Relaxed crystal structures

BaU2O7 (I41/amd), relaxed in r2SCAN+U:
{"group": "I4_1/amd", "origin": 2, "cell": {"a": 7.16, "c": 12.022}, "sites": [["U", "8c", 0, 0, 0], ["Ba", "4b", 0, 0.25, 0.375], ["O", "4a", 0, 0.75, 0.125], ["O", "8e", 0, 0.25, 0.0965], ["O", "16f", 0.2614, 0, 0]]}

KU2O6 (I4/mmm), relaxed in r2SCAN+U:
{"group": "I4/mmm", "cell": {"a": 5.983, "c": 16.926}, "sites": [["K", "4d", 0, 0.5, 0.25], ["U", "4e", 0, 0, 0.1226], ["U", "4e", 0, 0, 0.3766], ["O", "2a", 0, 0, 0], ["O", "2b", 0, 0, 0.5], ["O", "4e", 0, 0, 0.2484], ["O", "16m", 0.2431, 0.2431, 0.3687]]}

K3U4O13 (Cmcm), relaxed in r2SCAN+U:
{"group": "Cmcm", "cell": {"a": 6.025, "b": 33.55, "c": 6.025}, "sites": [["K", "4c", 0, 0.1178, 0.25], ["K", "4c", 0, 0.25, 0.25], ["K", "4c", 0, 0.3825, 0.25], ["U", "4c", 0, 0.5536, 0.25], ["U", "4c", 0, 0.6863, 0.25], ["U", "4c", 0, 0.815, 0.25], ["U", "4c", 0, 0.9428, 0.25], ["O", "4c", 0, 0.499, 0.25], ["O", "4c", 0, 0.6288, 0.25], ["O", "4c", 0, 0.7471, 0.25], ["O", "4c", 0, 0.8768, 0.25], ["O", "4c", 0, 0.9968, 0.25], ["O", "16h", 0.247, 0.4334, 0.5046], ["O", "16h", 0.2497, 0.3118, 0.5003]]}

UO3 (P-3m1), relaxed in r2SCAN+U:
{"group": "P-3m1", "cell": {"a": 3.791, "c": 4.122}, "sites": [["U", "1a", 0, 0, 0], ["O", "1b", 0, 0, 0.5], ["O", "2d", "1/3", "2/3", 0.1135]]}
